Relaxed structures from a DFT study of AlF3 adsorbed on Al-terminated γ-TiAl(110)

They can include metastable forms and reference structures, such as a clean host or a free molecule. Learned potentials proposed many of the starting structures, and made any amorphous part.

A slab (Al49F3Ti36), relaxed in rev-vdW-DF2 with the first 48 atoms held:
88
Lattice="12.1905 0 0 -4.0635 11.2331 0 0 0 25" pbc="T T F"
Al 0 1.404 6
Al 4.064 1.404 6
Al 8.127 1.404 6
Al 0 4.212 6
Al 4.064 4.212 6
Al 8.127 4.212 6
Al 0 7.021 6
Al 4.064 7.021 6
Al 8.127 7.021 6
Al 0 9.829 6
Al 4.064 9.829 6
Al 8.127 9.829 6
Ti 2.032 0 7.404
Ti 6.095 0 7.404
Ti 10.159 0 7.404
Ti 2.032 2.808 7.404
Ti 6.095 2.808 7.404
Ti 10.159 2.808 7.404
Ti -2.032 5.617 7.404
Ti 2.032 5.617 7.404
Ti 6.095 5.617 7.404
Ti -2.032 8.425 7.404
Ti 2.032 8.425 7.404
Ti 6.095 8.425 7.404
Al 0 1.404 8.808
Al 4.064 1.404 8.808
Al 8.127 1.404 8.808
Al 0 4.212 8.808
Al 4.064 4.212 8.808
Al 8.127 4.212 8.808
Al 0 7.021 8.808
Al 4.064 7.021 8.808
Al 8.127 7.021 8.808
Al 0 9.829 8.808
Al 4.064 9.829 8.808
Al 8.127 9.829 8.808
Ti 2.032 0 10.212
Ti 6.095 0 10.212
Ti 10.159 0 10.212
Ti 2.032 2.808 10.212
Ti 6.095 2.808 10.212
Ti 10.159 2.808 10.212
Ti -2.032 5.617 10.212
Ti 2.032 5.617 10.212
Ti 6.095 5.617 10.212
Ti -2.032 8.425 10.212
Ti 2.032 8.425 10.212
Ti 6.095 8.425 10.212
Al -0.007 1.409 11.643
Al 4.07 1.403 11.639
Al 8.131 1.404 11.641
Al -0.008 4.206 11.643
Al 4.071 4.213 11.639
Al 8.132 4.213 11.641
Al -0.002 7.014 11.635
Al 4.063 7.016 11.634
Al 8.129 7.027 11.629
Al 0 9.83 11.635
Al 4.06 9.824 11.627
Al 8.129 9.838 11.636
Ti 10.153 0.002 13.044
Ti 10.154 5.616 13.045
Ti -2.022 8.425 13.041
Ti 2.021 8.412 13.036
Ti 6.093 8.436 13.032
Ti 2.035 0.009 13.059
Ti 2.053 2.808 13.06
Ti 6.112 2.809 13.052
Ti 10.118 2.808 13.11
Ti 2.031 5.606 13.058
Ti 6.114 5.624 13.057
Ti 2.046 11.226 13.057
Al 8.121 7.058 14.345
Al 4.05 9.793 14.344
Al 0.014 1.406 14.371
Al 4.088 1.404 14.378
Al 0.013 4.207 14.37
Al 4.088 4.214 14.378
Al 0 7.014 14.371
Al 4.067 7.017 14.357
Al 0.006 9.827 14.363
Al 8.13 9.838 14.366
Al 8.04 1.336 14.482
Al 8.045 4.281 14.483
Al 9.909 2.804 15.869
F 8.66 1.505 16.249
F 8.664 4.107 16.25
F 11.004 2.801 17.139

A slab (Al49F3Ti36), relaxed in rev-vdW-DF2 with the first 48 atoms held:
88
Lattice="12.1905 0 0 -4.0635 11.2331 0 0 0 25" pbc="T T F"
Al 0 1.404 6
Al 4.064 1.404 6
Al 8.127 1.404 6
Al 0 4.212 6
Al 4.064 4.212 6
Al 8.127 4.212 6
Al 0 7.021 6
Al 4.064 7.021 6
Al 8.127 7.021 6
Al 0 9.829 6
Al 4.064 9.829 6
Al 8.127 9.829 6
Ti 2.032 0 7.404
Ti 6.095 0 7.404
Ti 10.159 0 7.404
Ti 2.032 2.808 7.404
Ti 6.095 2.808 7.404
Ti 10.159 2.808 7.404
Ti -2.032 5.617 7.404
Ti 2.032 5.617 7.404
Ti 6.095 5.617 7.404
Ti -2.032 8.425 7.404
Ti 2.032 8.425 7.404
Ti 6.095 8.425 7.404
Al 0 1.404 8.808
Al 4.064 1.404 8.808
Al 8.127 1.404 8.808
Al 0 4.212 8.808
Al 4.064 4.212 8.808
Al 8.127 4.212 8.808
Al 0 7.021 8.808
Al 4.064 7.021 8.808
Al 8.127 7.021 8.808
Al 0 9.829 8.808
Al 4.064 9.829 8.808
Al 8.127 9.829 8.808
Ti 2.032 0 10.212
Ti 6.095 0 10.212
Ti 10.159 0 10.212
Ti 2.032 2.808 10.212
Ti 6.095 2.808 10.212
Ti 10.159 2.808 10.212
Ti -2.032 5.617 10.212
Ti 2.032 5.617 10.212
Ti 6.095 5.617 10.212
Ti -2.032 8.425 10.212
Ti 2.032 8.425 10.212
Ti 6.095 8.425 10.212
Al -0.002 1.404 11.631
Al 4.063 1.413 11.642
Al 8.129 1.405 11.631
Al -0.007 4.218 11.649
Al 4.063 4.201 11.647
Al 8.136 4.219 11.649
Al -0.001 7.017 11.633
Al 4.063 7.012 11.633
Al 8.129 7.018 11.634
Al 0.004 9.832 11.632
Al 4.062 9.828 11.63
Al 8.125 9.826 11.632
Ti 6.092 0.003 13.04
Ti 10.161 2.816 13.04
Ti -2.026 8.433 13.028
Ti 2.044 8.422 13.041
Ti 6.078 8.419 13.042
Ti -2.026 11.229 13.039
Ti 6.093 11.231 13.032
Ti 1.986 2.81 13.082
Ti 6.138 2.811 13.083
Ti -2.031 5.628 13.104
Ti 2.038 5.601 13.057
Ti 6.089 5.601 13.057
Al 0.028 7.042 14.336
Al 8.102 7.045 14.335
Al -0.008 1.375 14.358
Al 4.063 1.408 14.364
Al 8.134 1.379 14.357
Al 4.062 4.198 14.386
Al 4.061 7.011 14.371
Al 0.008 9.829 14.362
Al 4.063 9.827 14.357
Al 8.119 9.82 14.355
Al 0.053 4.185 14.52
Al 8.074 4.187 14.518
Al 10.159 5.412 15.87
F -0.611 4.332 16.289
F 8.739 4.332 16.287
F -2.032 6.565 17.086

A slab (Al49F3Ti36), relaxed in rev-vdW-DF2 with the first 48 atoms held:
88
Lattice="12.1905 0 0 -4.0635 11.2331 0 0 0 25" pbc="T T F"
Al 0 1.404 6
Al 4.064 1.404 6
Al 8.127 1.404 6
Al 0 4.212 6
Al 4.064 4.212 6
Al 8.127 4.212 6
Al 0 7.021 6
Al 4.064 7.021 6
Al 8.127 7.021 6
Al 0 9.829 6
Al 4.064 9.829 6
Al 8.127 9.829 6
Ti 2.032 0 7.404
Ti 6.095 0 7.404
Ti 10.159 0 7.404
Ti 2.032 2.808 7.404
Ti 6.095 2.808 7.404
Ti 10.159 2.808 7.404
Ti -2.032 5.617 7.404
Ti 2.032 5.617 7.404
Ti 6.095 5.617 7.404
Ti -2.032 8.425 7.404
Ti 2.032 8.425 7.404
Ti 6.095 8.425 7.404
Al 0 1.404 8.808
Al 4.064 1.404 8.808
Al 8.127 1.404 8.808
Al 0 4.212 8.808
Al 4.064 4.212 8.808
Al 8.127 4.212 8.808
Al 0 7.021 8.808
Al 4.064 7.021 8.808
Al 8.127 7.021 8.808
Al 0 9.829 8.808
Al 4.064 9.829 8.808
Al 8.127 9.829 8.808
Ti 2.032 0 10.212
Ti 6.095 0 10.212
Ti 10.159 0 10.212
Ti 2.032 2.808 10.212
Ti 6.095 2.808 10.212
Ti 10.159 2.808 10.212
Ti -2.032 5.617 10.212
Ti 2.032 5.617 10.212
Ti 6.095 5.617 10.212
Ti -2.032 8.425 10.212
Ti 2.032 8.425 10.212
Ti 6.095 8.425 10.212
Al -0.002 1.397 11.635
Al 4.063 1.4 11.634
Al 8.128 1.411 11.629
Al 0 4.214 11.635
Al 4.06 4.207 11.627
Al 8.129 4.221 11.636
Al 0.006 7.02 11.639
Al 4.068 7.021 11.641
Al 8.12 7.026 11.643
Al 0.007 9.83 11.638
Al 4.068 9.83 11.641
Al 8.119 9.823 11.643
Ti 10.154 0 13.045
Ti 2.021 2.796 13.035
Ti 6.093 2.82 13.032
Ti 10.169 2.809 13.041
Ti 6.089 5.619 13.044
Ti 6.113 0.008 13.057
Ti -2.028 5.625 13.059
Ti 2.046 5.609 13.057
Ti -2.011 8.424 13.06
Ti 2.048 8.426 13.051
Ti 6.055 8.425 13.11
Ti -2.032 11.222 13.057
Al 8.12 1.441 14.345
Al 4.05 4.177 14.344
Al 0 1.398 14.371
Al 4.066 1.401 14.357
Al 0.006 4.211 14.363
Al 8.13 4.221 14.366
Al 0.024 7.021 14.378
Al 8.141 7.022 14.37
Al 0.024 9.831 14.378
Al 8.141 9.824 14.37
Al 3.978 6.954 14.479
Al 3.982 9.898 14.481
Al 5.846 8.421 15.868
F 4.597 7.122 16.248
F 4.6 9.723 16.25
F 6.942 8.421 17.135

A slab (Al49F3Ti36), relaxed in rev-vdW-DF2 with the first 48 atoms held:
88
Lattice="12.1905 0 0 -4.0635 11.2331 0 0 0 25" pbc="T T F"
Al 0 1.404 6
Al 4.064 1.404 6
Al 8.127 1.404 6
Al 0 4.212 6
Al 4.064 4.212 6
Al 8.127 4.212 6
Al 0 7.021 6
Al 4.064 7.021 6
Al 8.127 7.021 6
Al 0 9.829 6
Al 4.064 9.829 6
Al 8.127 9.829 6
Ti 2.032 0 7.404
Ti 6.095 0 7.404
Ti 10.159 0 7.404
Ti 2.032 2.808 7.404
Ti 6.095 2.808 7.404
Ti 10.159 2.808 7.404
Ti -2.032 5.617 7.404
Ti 2.032 5.617 7.404
Ti 6.095 5.617 7.404
Ti -2.032 8.425 7.404
Ti 2.032 8.425 7.404
Ti 6.095 8.425 7.404
Al 0 1.404 8.808
Al 4.064 1.404 8.808
Al 8.127 1.404 8.808
Al 0 4.212 8.808
Al 4.064 4.212 8.808
Al 8.127 4.212 8.808
Al 0 7.021 8.808
Al 4.064 7.021 8.808
Al 8.127 7.021 8.808
Al 0 9.829 8.808
Al 4.064 9.829 8.808
Al 8.127 9.829 8.808
Ti 2.032 0 10.212
Ti 6.095 0 10.212
Ti 10.159 0 10.212
Ti 2.032 2.808 10.212
Ti 6.095 2.808 10.212
Ti 10.159 2.808 10.212
Ti -2.032 5.617 10.212
Ti 2.032 5.617 10.212
Ti 6.095 5.617 10.212
Ti -2.032 8.425 10.212
Ti 2.032 8.425 10.212
Ti 6.095 8.425 10.212
Al 0.007 1.405 11.639
Al 4.068 1.405 11.641
Al 8.119 1.398 11.643
Al 0 4.208 11.634
Al 4.065 4.219 11.629
Al 8.125 4.205 11.635
Al -0.003 7.015 11.628
Al 4.066 7.029 11.636
Al 8.127 7.022 11.635
Al 0.004 9.829 11.641
Al 4.057 9.834 11.643
Al 8.134 9.828 11.639
Ti 6.091 2.808 13.046
Ti 2.029 5.628 13.032
Ti 6.106 5.617 13.041
Ti 10.148 5.604 13.036
Ti 2.026 8.427 13.044
Ti 2.049 0.001 13.051
Ti 6.054 0 13.11
Ti 10.18 -0.001 13.06
Ti 2.05 2.816 13.057
Ti 10.158 2.797 13.058
Ti -2.018 8.418 13.056
Ti 6.099 8.434 13.059
Al 4.057 4.25 14.345
Al -0.014 6.985 14.344
Al 0.025 1.406 14.377
Al 8.14 1.399 14.37
Al 0.003 4.209 14.357
Al 8.127 4.206 14.371
Al 4.067 7.03 14.366
Al 8.133 7.019 14.363
Al 4.077 9.83 14.37
Al 8.152 9.829 14.378
Al 3.982 1.473 14.482
Al -0.086 9.761 14.481
Al 1.782 11.23 15.868
F 0.533 9.931 16.249
F 4.6 1.299 16.25
F 2.877 11.229 17.137
